Relaxed structures from a DFT study of the Ga vacancy at the threading mixed (a+c) dislocation in GaN (P63mc)

They can include metastable forms and reference structures, such as a clean host or a free molecule. Learned potentials proposed many of the starting structures, and made any amorphous part.

The defect in the dipole's cell (Ga335N336, net moment 1 μB), relaxed in r2SCAN:
671
Lattice="19.2073 -19.3712 2.4399 18.9034 19.3712 -3.2153 0 0 10.3674" pbc="T T T"
N 16.956 12.005 -1.872
N 21.716 9.222 -1.763
N 20.169 11.996 -1.756
N 23.34 11.999 -1.785
N 15.479 14.855 -1.831
N 18.719 14.787 -1.666
Ga 13.681 10.171 -1.558
N 21.918 14.771 -1.638
N 17.426 17.602 -1.462
Ga 28.062 7.448 -1.442
N 20.616 17.548 -1.444
Ga 16.898 10.128 -1.277
Ga 26.464 10.159 -1.349
Ga 15.341 12.957 -1.328
Ga 24.925 7.43 -1.168
Ga 23.308 10.164 -1.165
Ga 24.945 12.915 -1.178
Ga 18.555 7.359 -1.133
Ga 21.767 7.396 -1.068
Ga 20.12 10.144 -1.143
Ga 18.574 12.915 -1.133
Ga 21.777 12.915 -1.087
Ga 26.624 4.726 -1.049
Ga 17.148 15.726 -1.013
Ga 20.345 4.62 -0.897
Ga 23.521 4.654 -0.909
Ga 20.356 15.684 -0.946
Ga 28.577 2.105 -0.76
Ga 35.287 1.013 -0.683
Ga 32.157 1.349 -0.721
Ga 25.458 1.918 -0.669
Ga 19.069 18.469 -0.732
Ga 19.145 1.829 -0.612
Ga 22.304 1.872 -0.614
N 32.5 4.739 -0.413
Ga 21.063 -0.921 -0.285
Ga 24.224 -0.884 -0.311
Ga 27.363 -0.801 -0.337
N 7.076 4.643 -0.289
Ga 34.156 3.83 -0.189
Ga 12.848 0.54 -0.123
N 10.35 4.578 -0.117
N 8.863 7.4 -0.07
Ga 26.215 -3.629 0.023
Ga 9.878 0.841 0.028
Ga 3.554 0.924 0.037
Ga 6.725 0.913 0.032
N 31.317 -4.384 0.108
N 10.526 10.214 0.092
Ga 29.488 -3.547 0.224
N 12.12 7.331 0.215
Ga 16.793 -3.797 0.32
Ga 5.437 3.697 0.251
Ga 8.65 3.666 0.325
N 13.71 4.417 0.398
N 29.719 4.677 0.421
Ga 7.21 6.471 0.445
N 13.726 10.187 0.416
N 28.038 7.422 0.495
Ga 11.924 3.579 0.554
Ga 10.429 6.416 0.634
N 15.334 7.29 0.591
N 26.43 10.165 0.595
N 15.375 12.984 0.641
Ga 31.276 -6.286 0.716
N 12.201 -4.776 0.728
N 16.921 10.134 0.69
Ga 15.399 -6.588 0.833
N 18.574 7.338 0.831
N 24.918 7.413 0.778
N 20.122 10.143 0.815
N 23.292 10.167 0.785
N 18.573 12.932 0.828
N 24.905 12.94 0.772
N 10.647 -7.448 0.893
Ga 31.354 3.808 0.933
N 17.14 4.511 0.937
N 26.649 4.68 0.891
N 21.775 7.38 0.887
Ga 12.085 9.211 0.86
N 21.755 12.933 0.867
N 17.127 15.752 0.948
N 33.466 -1.641 0.965
N 23.548 4.626 1.043
Ga 13.675 6.293 1.014
Ga 29.667 6.518 0.962
N 20.323 15.712 1.011
Ga 13.848 -9.272 1.075
N 32.005 1.83 1.143
N 20.378 4.588 1.064
Ga 28.045 9.246 1.089
Ga 13.7 12.061 1.064
N 7.555 -7.392 1.248
Ga 13.844 -4.069 1.187
Ga 33.117 -3.552 1.207
N 28.614 2.002 1.194
Ga 15.281 9.181 1.187
N 19.038 18.505 1.221
Ga 12.278 -6.588 1.34
N 9.226 -4.671 1.271
N 35.251 1.078 1.289
N 19.173 1.785 1.348
N 22.335 1.84 1.343
N 25.486 1.879 1.288
Ga 16.936 11.994 1.345
N 30.32 -0.544 1.379
N 16.015 1.637 1.361
Ga 16.959 6.407 1.41
Ga 26.53 6.53 1.367
Ga 18.516 9.209 1.408
Ga 24.893 9.248 1.364
Ga 23.345 11.995 1.448
Ga 15.448 14.82 1.384
Ga 10.705 -9.25 1.517
N 6.159 -4.608 1.498
Ga 28.277 3.855 1.512
Ga 23.389 6.486 1.546
Ga 21.725 9.233 1.467
Ga 20.159 11.988 1.47
N 11.202 -1.986 1.565
N 24.252 -0.919 1.644
N 27.382 -0.848 1.616
Ga 15.627 3.509 1.603
Ga 20.201 6.458 1.562
Ga 18.697 14.764 1.554
Ga 21.901 14.753 1.59
N 8.055 -1.851 1.682
N 14.768 -1.359 1.71
N 17.909 -1.054 1.73
N 21.089 -0.959 1.672
Ga 35.122 -0.806 1.719
Ga 25.166 3.741 1.72
N 34.166 3.939 1.743
Ga 9.171 -6.51 1.788
N 4.889 -1.829 1.753
N 12.832 0.569 1.806
Ga 18.825 3.658 1.757
Ga 22.015 3.706 1.789
Ga 20.595 17.524 1.783
Ga 17.419 17.57 1.762
Ga 10.831 -3.825 1.852
N 23.039 -3.706 1.948
Ga 32.062 -0.789 1.92
N 19.879 -3.745 2.024
N 26.247 -3.669 1.985
N 3.575 0.948 1.993
N 6.748 0.94 1.987
N 9.893 0.882 1.98
Ga 27.127 1.036 2.01
Ga 30.272 1.347 1.987
N 23.065 -14.722 2.108
Ga 7.768 -3.711 2.135
Ga 17.675 0.832 2.113
Ga 20.809 0.916 2.091
Ga 23.966 0.956 2.064
Ga 33.743 2.122 2.085
N 19.896 -14.712 2.164
N 24.829 -11.965 2.242
N 21.628 -6.48 2.187
N 24.822 -6.454 2.168
N 29.509 -3.548 2.167
N 5.466 3.721 2.209
N 16.776 -14.637 2.308
N 21.632 -11.974 2.254
N 23.274 -9.219 2.253
N 26.491 -9.193 2.313
N 28.062 -6.393 2.318
N 16.772 -3.878 2.257
Ga 4.629 -3.688 2.251
Ga 29.027 -1.674 2.349
Ga 14.653 0.579 2.255
N 8.683 3.7 2.287
N 18.476 -11.957 2.409
N 20.098 -9.238 2.35
N 18.476 -6.532 2.371
Ga 19.561 -1.88 2.445
Ga 22.723 -1.836 2.391
Ga 25.884 -1.789 2.384
Ga 12.881 -1.404 2.409
Ga 9.704 -1.004 2.384
Ga 6.516 -0.93 2.446
N 7.235 6.49 2.405
Ga 19.584 -18.439 2.501
Ga 16.395 -2.032 2.537
Ga 3.338 -0.918 2.478
N 11.958 3.597 2.512
N 16.935 -9.252 2.612
N 10.467 6.434 2.601
Ga 21.466 -15.678 2.703
N 15.316 -11.942 2.734
N 31.344 -6.286 2.696
Ga 21.496 -4.617 2.691
Ga 24.673 -4.58 2.667
Ga 11.561 1.701 2.713
Ga 8.379 1.818 2.719
Ga 2.02 1.855 2.713
Ga 5.2 1.852 2.7
Ga 18.319 -15.657 2.79
Ga 23.221 -12.904 2.839
Ga 23.241 -7.367 2.839
N 15.339 -6.557 2.772
Ga 27.931 -4.492 2.789
N 31.247 3.897 2.834
N 12.121 9.203 2.833
Ga 20.06 -12.912 2.92
Ga 21.699 -10.149 2.927
Ga 24.877 -10.122 2.903
Ga 20.092 -7.403 2.946
Ga 26.446 -7.323 2.895
Ga 18.391 -4.679 2.859
Ga 7.096 4.615 2.933
N 29.566 6.513 2.909
Ga 28.087 -10.109 3.029
N 13.782 -9.241 3.014
N 13.725 -3.777 3.003
Ga 32.827 4.839 2.999
N 13.74 6.304 2.992
N 27.981 9.234 3.031
N 13.721 12.073 3.038
Ga 16.933 -12.874 3.141
Ga 18.554 -10.154 3.105
Ga 29.681 -7.268 3.133
Ga 10.358 4.534 3.095
Ga 8.852 7.382 3.147
N 12.205 -11.91 3.232
Ga 16.969 -7.438 3.232
N 33.11 -3.507 3.168
N 15.312 9.178 3.159
N 12.214 -6.529 3.279
Ga 15.317 -4.719 3.33
N 26.466 6.492 3.309
N 24.86 9.233 3.311
Ga 10.492 10.198 3.304
N 16.956 12.005 3.312
Ga 15.409 -10.153 3.437
Ga 31.38 -4.427 3.356
N 16.987 6.386 3.376
Ga 12.082 7.303 3.425
N 18.53 9.203 3.37
N 21.717 9.221 3.421
N 20.17 11.994 3.428
N 23.34 11.998 3.399
N 15.474 14.855 3.356
N 10.646 -9.217 3.457
N 15.549 3.527 3.536
N 28.205 3.806 3.462
N 20.191 6.434 3.52
N 23.354 6.454 3.497
N 18.722 14.782 3.516
N 21.919 14.769 3.545
Ga 13.818 -12.864 3.576
Ga 13.76 4.425 3.64
Ga 13.682 10.17 3.627
Ga 13.841 -7.449 3.673
N 9.111 -6.469 3.732
N 35.104 -0.766 3.667
N 18.782 3.629 3.716
N 21.969 3.665 3.744
N 25.111 3.692 3.668
Ga 29.847 4.749 3.717
Ga 28.073 7.441 3.717
N 20.621 17.545 3.74
N 17.441 17.591 3.72
N 10.735 -3.74 3.788
N 32.095 -0.52 3.78
Ga 15.301 7.296 3.802
Ga 26.464 10.159 3.832
Ga 12.274 -10.126 3.886
N 30.229 1.31 3.917
Ga 16.898 10.127 3.907
Ga 15.34 12.959 3.855
Ga 12.35 -4.729 3.974
N 20.759 0.869 4.044
N 23.911 0.905 4.02
N 27.082 0.988 3.964
N 33.768 2.177 4.035
Ga 24.931 7.428 4.016
Ga 20.121 10.142 4.041
Ga 23.309 10.163 4.018
Ga 24.945 12.915 4.005
Ga 10.713 -7.426 4.138
N 7.702 -3.662 4.081
N 17.627 0.795 4.063
Ga 26.662 4.727 4.111
Ga 18.556 7.358 4.05
Ga 21.77 7.395 4.115
Ga 18.575 12.912 4.051
Ga 21.778 12.914 4.096
N 4.582 -3.653 4.203
Ga 33.483 -1.672 4.218
N 14.618 0.555 4.189
Ga 17.094 4.562 4.15
Ga 17.15 15.719 4.167
Ga 20.357 15.682 4.238
N 22.673 -1.884 4.345
N 25.84 -1.84 4.338
N 28.975 -1.761 4.298
N 12.827 -1.324 4.345
N 9.646 -0.952 4.344
Ga 20.351 4.62 4.286
Ga 23.537 4.654 4.272
N 19.511 -1.93 4.4
N 3.294 -0.88 4.432
N 6.461 -0.885 4.402
Ga 28.586 2.112 4.416
Ga 19.076 18.467 4.45
N 19.588 -18.404 4.458
Ga 7.587 -7.397 4.488
Ga 9.256 -4.694 4.514
N 16.393 -2.107 4.488
Ga 35.276 1.06 4.511
Ga 32.093 1.435 4.536
Ga 25.461 1.92 4.52
N 21.45 -4.654 4.643
N 24.648 -4.612 4.627
Ga 15.99 1.716 4.583
Ga 19.146 1.829 4.572
Ga 22.306 1.873 4.57
N 21.49 -15.656 4.657
N 18.343 -15.623 4.74
Ga 6.155 -4.625 4.732
Ga 30.32 -0.516 4.676
N 11.498 1.784 4.672
N 1.982 1.891 4.667
N 5.16 1.891 4.655
N 8.341 1.866 4.676
N 23.236 -12.888 4.793
N 23.225 -7.38 4.794
N 18.319 -4.729 4.804
N 27.925 -4.544 4.76
Ga 11.15 -2.072 4.798
N 20.063 -12.892 4.869
N 21.69 -10.143 4.878
N 24.885 -10.118 4.861
N 20.053 -7.417 4.893
N 26.452 -7.339 4.858
Ga 8.025 -1.884 4.908
Ga 14.737 -1.279 4.947
Ga 21.064 -0.919 4.898
Ga 24.225 -0.882 4.872
Ga 27.366 -0.798 4.851
Ga 33.997 4.021 4.935
N 7.077 4.643 4.895
N 18.529 -10.141 5.048
N 28.113 -10.109 4.995
Ga 4.863 -1.852 4.981
Ga 17.888 -0.992 4.951
N 16.925 -12.828 5.083
N 29.719 -7.283 5.106
Ga 12.849 0.541 5.06
N 10.35 4.578 5.066
N 8.863 7.4 5.114
Ga 18.038 -17.476 5.201
N 16.909 -7.452 5.174
Ga 23.016 -3.671 5.175
Ga 26.218 -3.627 5.206
Ga 9.878 0.842 5.212
Ga 3.553 0.924 5.219
Ga 6.725 0.913 5.215
Ga 23.101 -14.749 5.337
N 15.203 -4.805 5.268
N 31.319 -4.386 5.298
Ga 19.867 -3.703 5.256
N 10.526 10.212 5.276
Ga 19.949 -14.748 5.401
N 15.373 -10.123 5.377
Ga 21.63 -6.454 5.419
Ga 24.805 -6.427 5.394
Ga 29.494 -3.555 5.419
Ga 5.438 3.697 5.435
N 12.121 7.33 5.399
N 13.79 -12.767 5.515
Ga 21.665 -11.985 5.488
Ga 24.84 -11.975 5.468
Ga 23.28 -9.21 5.483
Ga 26.477 -9.189 5.535
Ga 28.025 -6.377 5.536
Ga 16.795 -3.794 5.503
Ga 8.65 3.665 5.508
Ga 16.876 -14.675 5.592
Ga 18.538 -11.969 5.646
Ga 20.129 -9.227 5.587
N 13.768 -7.472 5.613
Ga 18.503 -6.499 5.611
N 13.711 4.416 5.583
Ga 7.21 6.471 5.629
N 13.726 10.187 5.6
Ga 11.924 3.579 5.738
N 29.735 4.721 5.708
N 28.017 7.443 5.663
N 12.208 -10.128 5.827
Ga 10.429 6.416 5.818
N 15.334 7.289 5.775
N 26.426 10.172 5.777
N 15.375 12.98 5.823
Ga 16.998 -9.248 5.853
Ga 31.278 -6.288 5.903
N 12.202 -4.772 5.912
N 16.921 10.132 5.873
Ga 15.427 -11.929 5.975
Ga 15.401 -6.582 6.016
N 18.574 7.338 6.014
N 24.916 7.415 5.963
Ga 12.084 9.21 6.044
N 20.123 10.143 5.999
N 23.291 10.168 5.969
N 18.574 12.929 6.012
N 24.904 12.942 5.955
N 10.645 -7.44 6.079
N 17.14 4.511 6.121
N 26.651 4.689 6.056
N 21.775 7.38 6.07
N 21.755 12.933 6.05
N 17.129 15.744 6.129
N 33.478 -1.645 6.161
N 30.981 4.298 6.208
N 20.379 4.588 6.247
N 23.551 4.627 6.225
Ga 13.675 6.293 6.198
Ga 29.642 6.606 6.16
Ga 13.698 12.063 6.248
N 20.323 15.711 6.195
Ga 13.853 -9.263 6.256
Ga 28.037 9.259 6.273
N 7.555 -7.392 6.432
Ga 13.845 -4.064 6.371
Ga 33.121 -3.524 6.407
N 28.623 2.01 6.357
Ga 15.281 9.181 6.37
N 19.034 18.502 6.405
Ga 12.288 -11.923 6.455
Ga 12.278 -6.584 6.522
N 9.225 -4.668 6.456
N 35.326 1.059 6.465
N 32.194 1.336 6.472
N 16.016 1.637 6.545
N 19.174 1.785 6.532
N 22.338 1.84 6.527
N 25.497 1.881 6.477
Ga 24.892 9.251 6.548
Ga 16.936 11.992 6.528
N 30.292 -0.556 6.594
Ga 16.959 6.407 6.594
Ga 26.525 6.532 6.552
Ga 18.516 9.208 6.591
Ga 23.345 11.996 6.632
Ga 15.45 14.813 6.563
Ga 10.702 -9.241 6.702
N 6.159 -4.608 6.681
N 11.201 -1.985 6.749
Ga 28.23 3.828 6.711
Ga 20.201 6.458 6.746
Ga 23.387 6.486 6.729
Ga 21.725 9.233 6.651
Ga 20.159 11.987 6.653
Ga 18.699 14.76 6.737
N 24.25 -0.918 6.827
N 27.376 -0.855 6.801
Ga 15.627 3.509 6.787
Ga 21.902 14.753 6.774
N 8.056 -1.85 6.866
N 4.891 -1.829 6.937
N 14.767 -1.361 6.893
N 17.909 -1.054 6.914
N 21.088 -0.959 6.855
Ga 35.135 -0.821 6.893
Ga 18.825 3.658 6.941
Ga 25.167 3.744 6.902
N 34.058 3.933 6.868
Ga 17.416 17.558 6.944
Ga 9.169 -6.506 6.972
Ga 10.831 -3.823 7.036
Ga 32.116 -0.55 7.027
N 12.833 0.57 6.99
Ga 22.016 3.706 6.972
Ga 20.593 17.523 6.966
N 23.04 -3.705 7.132
Ga 30.321 1.453 7.139
N 18.018 -17.438 7.154
N 19.879 -3.744 7.208
N 26.247 -3.671 7.168
N 3.581 0.948 7.176
N 6.75 0.941 7.17
N 9.894 0.883 7.164
Ga 23.971 0.956 7.247
Ga 27.148 1.028 7.191
Ga 33.81 2.069 7.194
N 23.067 -14.722 7.292
Ga 7.767 -3.709 7.319
Ga 17.675 0.832 7.297
Ga 20.811 0.916 7.275
N 19.899 -14.715 7.35
N 21.636 -11.973 7.438
N 24.831 -11.965 7.426
N 23.275 -9.219 7.437
N 21.63 -6.479 7.37
N 24.822 -6.455 7.352
N 16.773 -3.879 7.441
Ga 4.63 -3.689 7.434
N 29.515 -3.567 7.368
Ga 14.654 0.579 7.439
N 5.463 3.722 7.393
N 16.81 -14.626 7.533
N 20.102 -9.234 7.533
N 26.491 -9.194 7.497
N 28.06 -6.398 7.501
Ga 29.045 -1.675 7.526
N 8.682 3.7 7.471
N 30.944 3.911 7.523
N 18.49 -11.945 7.589
N 18.478 -6.531 7.555
Ga 19.561 -1.879 7.629
Ga 22.722 -1.835 7.575
Ga 25.883 -1.79 7.567
Ga 12.88 -1.401 7.592
Ga 9.704 -1.003 7.568
Ga 6.517 -0.929 7.629
N 7.234 6.491 7.589
Ga 19.578 -18.434 7.678
Ga 16.394 -2.033 7.721
Ga 3.341 -0.918 7.661
N 11.958 3.598 7.696
N 16.94 -9.249 7.797
N 10.466 6.434 7.785
Ga 21.467 -15.679 7.888
N 15.333 -11.928 7.921
N 31.343 -6.286 7.88
Ga 21.497 -4.616 7.875
Ga 24.672 -4.581 7.85
Ga 11.561 1.701 7.897
Ga 8.38 1.819 7.903
Ga 2.028 1.854 7.896
Ga 5.203 1.853 7.884
Ga 18.319 -15.664 7.993
Ga 23.223 -12.905 8.023
Ga 23.241 -7.367 8.023
N 15.34 -6.558 7.956
Ga 18.392 -4.678 8.044
Ga 27.927 -4.498 7.973
Ga 32.62 4.681 7.993
N 12.121 9.204 8.017
Ga 20.064 -12.913 8.102
Ga 21.7 -10.148 8.111
Ga 24.877 -10.123 8.087
Ga 20.094 -7.401 8.131
Ga 26.444 -7.325 8.079
Ga 7.095 4.616 8.116
N 29.557 6.534 8.09
Ga 28.087 -10.11 8.213
N 13.79 -9.244 8.197
N 13.726 -3.779 8.189
N 13.739 6.304 8.176
N 27.978 9.232 8.215
N 13.72 12.075 8.222
Ga 16.951 -12.862 8.322
Ga 18.559 -10.15 8.29
Ga 29.68 -7.269 8.315
Ga 10.357 4.534 8.279
Ga 8.851 7.382 8.33
N 15.312 9.179 8.343
N 12.237 -11.96 8.403
Ga 16.97 -7.436 8.417
N 33.11 -3.515 8.365
N 12.216 -6.531 8.462
Ga 15.318 -4.721 8.514
Ga 31.357 -4.417 8.523
N 26.463 6.491 8.496
N 24.859 9.235 8.495
Ga 10.491 10.198 8.488
Ga 15.415 -10.15 8.629
N 10.661 -9.235 8.644
N 28.111 3.767 8.634
N 16.985 6.386 8.56
Ga 12.082 7.303 8.608
N 18.529 9.204 8.553
N 15.547 3.527 8.719
N 20.189 6.434 8.703
N 23.349 6.454 8.68
Ga 13.845 -12.933 8.75
N 35.094 -0.795 8.847
Ga 13.759 4.425 8.823
Ga 13.842 -7.451 8.857
N 9.116 -6.474 8.916
N 18.778 3.628 8.899
N 21.959 3.663 8.926
N 25.085 3.69 8.851
Ga 29.717 4.761 8.851
N 10.736 -3.741 8.971
N 32.086 -0.524 8.974
Ga 15.3 7.297 8.985
Ga 12.297 -10.147 9.062
N 27.081 0.979 9.149
N 30.248 1.376 9.074
Ga 12.35 -4.732 9.157
N 17.626 0.794 9.247
N 20.757 0.867 9.228
N 23.908 0.902 9.202
N 33.821 2.138 9.154
Ga 10.72 -7.434 9.321
N 7.704 -3.664 9.265
Ga 17.092 4.562 9.334
N 4.581 -3.653 9.387
Ga 33.453 -1.706 9.359
N 14.618 0.554 9.372
N 22.671 -1.886 9.529
N 25.837 -1.844 9.523
N 28.979 -1.749 9.485
N 12.826 -1.324 9.529
N 9.646 -0.953 9.528
N 19.608 -18.407 9.637
N 19.51 -1.932 9.584
N 3.292 -0.88 9.616
N 6.461 -0.886 9.586
Ga 7.586 -7.393 9.672
Ga 9.259 -4.697 9.698
N 16.392 -2.109 9.672
N 21.482 -15.655 9.842
N 21.447 -4.656 9.827
N 24.646 -4.614 9.81
Ga 30.323 -0.488 9.802
Ga 15.989 1.715 9.766
N 5.16 1.891 9.84
N 18.32 -15.632 9.942
Ga 6.154 -4.624 9.916
N 27.921 -4.543 9.943
N 11.498 1.784 9.856
N 1.982 1.891 9.852
N 8.341 1.866 9.86
N 23.233 -12.888 9.977
N 24.884 -10.118 10.045
N 23.223 -7.381 9.978
N 26.451 -7.338 10.043
N 18.316 -4.734 9.989
Ga 11.15 -2.072 9.982
N 20.055 -12.894 10.052
N 21.686 -10.145 10.062
N 20.049 -7.421 10.078
Ga 8.025 -1.885 10.091
Ga 14.736 -1.28 10.131
Ga 17.887 -0.993 10.135
N 18.522 -10.151 10.234
N 28.112 -10.109 10.179
Ga 4.862 -1.851 10.165
N 16.91 -12.841 10.265
N 29.718 -7.282 10.29
Ga 18.068 -17.491 10.394
N 16.904 -7.465 10.359
Ga 19.864 -3.706 10.44
Ga 23.014 -3.673 10.359
Ga 23.096 -14.749 10.521
N 15.203 -4.81 10.452
Ga 19.936 -14.748 10.584
N 15.36 -10.155 10.569
Ga 21.627 -6.456 10.603
Ga 24.803 -6.428 10.578
Ga 16.812 -14.692 10.728
N 13.767 -12.851 10.7
Ga 21.659 -11.987 10.671
Ga 24.838 -11.975 10.651
Ga 23.278 -9.212 10.667
Ga 26.476 -9.189 10.719
Ga 28.024 -6.375 10.72
Ga 18.524 -11.981 10.833
Ga 20.123 -9.233 10.771
N 13.767 -7.48 10.797
Ga 18.498 -6.506 10.795
N 12.212 -10.152 11.003
Ga 16.986 -9.265 11.037
Ga 15.396 -11.975 11.156
Ga 12.296 -11.939 11.663
N 18.022 -17.449 12.35
